Relaxed surfaces of Ho2Pt2Cd3 (Cmmm)

Miller indices refer to the conventional cell with roughly a = 4.0 Å, b = 20.6 Å, c = 3.7 Å. A slab's termination, or an adsorbate's site, needn't be the most stable one. Unless it was free, the lattice is the bulk crystal's, which may come from another functional.

A (010) slab (6 Cd, 4 Ho and 4 Pt atoms), relaxed in r2SCAN with the first 8 atoms held:
14
Lattice="3.6278 0 0 0 4.1191 0 0 0 34.5854" pbc="T T F"
Pt 1.814 2.06 11.907
Pt 1.814 0 13.798
Ho 0 2.06 14.5
Cd 1.814 0 16.551
Cd 0 2.06 18.035
Cd 1.814 0 19.519
Ho 0 2.06 21.569
Pt 1.814 0 22.272
Cd 0 0 7.981
Cd 1.814 2.06 9.104
Ho 0 0 11.267
Pt 1.814 2.06 24.153
Ho 0 0 24.833
Cd 1.814 2.06 26.908

A (111) slab (12 Cd, 8 Ho and 8 Pt atoms), relaxed in r2SCAN:
28
Lattice="5.4889 0 0 -1.5456 10.4538 0 0 0 24.5414" pbc="T T F"
Pt 4.184 5.927 7.798
Ho 1.512 6.648 7.951
Cd -1.276 8.699 8.018
Cd 1.489 10.112 8.248
Cd 0.358 1.166 8.3
Pt 0.376 3.903 8.639
Ho 3.12 3.258 8.699
Pt 1.761 5.567 10.459
Ho 4.494 6.264 10.465
Cd 1.723 8.294 10.82
Cd -1.014 9.756 10.972
Cd 3.332 0.789 11.083
Ho 0.613 2.828 11.24
Pt 3.367 3.527 11.47
Pt -0.435 5.154 13.072
Ho 2.32 5.854 13.301
Cd -0.4 7.892 13.459
Cd 2.401 9.379 13.569
Cd 1.209 0.387 13.721
Ho 3.927 2.418 14.076
Pt 1.171 3.114 14.082
Ho -0.188 5.424 15.843
Pt 2.556 4.778 15.903
Cd 2.574 7.515 16.241
Cd -0.102 9.023 16.293
Cd 2.663 10.436 16.524
Ho 1.42 2.033 16.59
Pt 4.237 2.754 16.743

A (101) slab (24 Cd, 16 Ho and 16 Pt atoms), relaxed in r2SCAN:
56
Lattice="5.4889 0 0 0 20.7296 0 0 0 24.8687" pbc="T T F"
Cd 2.839 1.453 7.677
Cd 2.839 19.277 7.677
Cd 0.112 0 7.779
Pt 2.845 4.216 7.808
Pt 2.845 16.513 7.808
Ho 0.035 3.485 7.862
Ho 0.035 17.245 7.862
Pt 1.135 6.117 8.879
Cd 1.129 8.883 8.877
Cd 1.129 11.846 8.877
Pt 1.135 14.613 8.879
Ho 3.881 6.743 9.016
Cd 3.889 10.365 8.968
Ho 3.881 13.987 9.016
Ho 2.537 3.513 10.41
Ho 2.537 17.217 10.41
Cd 5.312 1.465 10.527
Pt 5.273 4.209 10.486
Pt 5.273 16.521 10.486
Cd 5.312 19.265 10.527
Cd 2.591 0 10.551
Ho 0.913 6.822 11.596
Ho 0.913 13.908 11.596
Pt 3.647 6.095 11.728
Cd 3.669 8.868 11.668
Cd 0.954 10.365 11.683
Cd 3.669 11.862 11.668
Pt 3.647 14.634 11.728
Pt 2.001 4.27 13.141
Pt 2.001 16.46 13.141
Cd 4.694 0 13.186
Cd 1.978 1.497 13.2
Cd 1.978 19.233 13.2
Ho 4.735 3.543 13.272
Ho 4.735 17.186 13.272
Cd 0.336 8.9 14.342
Cd 3.057 10.365 14.318
Cd 0.336 11.829 14.342
Pt 0.375 6.156 14.383
Pt 0.375 14.573 14.383
Ho 3.111 6.852 14.458
Ho 3.111 13.877 14.458
Cd 1.759 0 15.9
Ho 1.766 3.622 15.852
Ho 1.766 17.108 15.852
Cd 4.519 1.482 15.992
Pt 4.513 4.248 15.99
Pt 4.513 16.482 15.99
Cd 4.519 19.248 15.992
Ho 0.123 6.88 17.007
Ho 0.123 13.849 17.007
Pt 2.802 6.149 17.061
Cd 0.047 10.365 17.09
Pt 2.802 14.581 17.061
Cd 2.809 8.912 17.192
Cd 2.809 11.817 17.192

A (131) slab (30 Cd, 20 Ho and 20 Pt atoms), relaxed in r2SCAN:
70
Lattice="5.4889 0 0 1.7044 22.2805 0 0 0 28.0048" pbc="T T F"
Cd 5.303 0.264 8.153
Cd 2.575 1.452 8.244
Cd 3.662 12.464 8.538
Pt 1.009 6.184 8.807
Pt 1.947 17.291 8.802
Ho 5.463 3.418 8.976
Ho 3.814 6.887 8.969
Ho 4.751 18.003 8.967
Pt 2.723 4.062 9.129
Ho 6.404 14.592 9.055
Pt 3.669 15.139 9.078
Cd 1.978 19.918 9.617
Cd 1.018 8.794 9.672
Cd 4.726 21.233 10.018
Cd 3.766 10.05 10.149
Cd 1.097 11.527 10.725
Cd 0.383 0.292 11.051
Pt 4.286 5.258 11.126
Pt 5.139 16.385 11.146
Ho 3.033 2.393 11.426
Ho 1.536 5.841 11.48
Ho 3.882 13.565 11.463
Ho 2.395 17.018 11.486
Pt 0.284 2.959 11.728
Pt 1.136 14.088 11.769
Cd 5.128 18.948 12.148
Cd 4.281 7.792 12.173
Cd 1.581 9.137 12.801
Cd 2.407 20.205 12.834
Cd 5.174 21.717 13.144
Cd 4.345 10.575 13.15
Pt 1.83 4.175 13.774
Pt 2.68 15.32 13.761
Ho 4.572 4.838 13.92
Ho 1.61 12.396 14.035
Ho 5.424 16.035 13.97
Ho 0.758 1.312 14.085
Pt 3.5 1.975 14.231
Pt 4.354 13.111 14.244
Cd 1.861 6.714 14.861
Cd 2.69 17.856 14.855
Cd 4.628 8.226 15.171
Cd 5.453 19.294 15.203
Cd 2.753 20.639 15.832
Cd 1.906 9.483 15.857
Pt 5.898 14.342 16.236
Pt 5.046 3.191 16.277
Ho 3.794 0.309 16.525
Ho 4.64 11.413 16.519
Ho 3.152 14.866 16.542
Ho 2.297 3.757 16.579
Pt 1.044 0.892 16.878
Pt 1.896 12.045 16.859
Cd 4.947 5.858 16.953
Cd 5.937 16.904 17.279
Cd 3.269 18.38 17.856
Cd 2.308 7.198 17.986
Cd 6.016 19.637 18.333
Cd 5.056 8.513 18.388
Pt 2.607 2.088 18.876
Pt 3.365 13.292 18.927
Ho 6.119 13.838 18.949
Ho 5.356 2.732 19.029
Ho 2.284 10.428 19.038
Ho 3.221 21.544 19.036
Pt 5.087 11.14 19.203
Pt 6.026 22.247 19.198
Cd 3.372 15.967 19.466
Cd 2.755 4.698 19.761
Cd 5.516 5.887 19.852
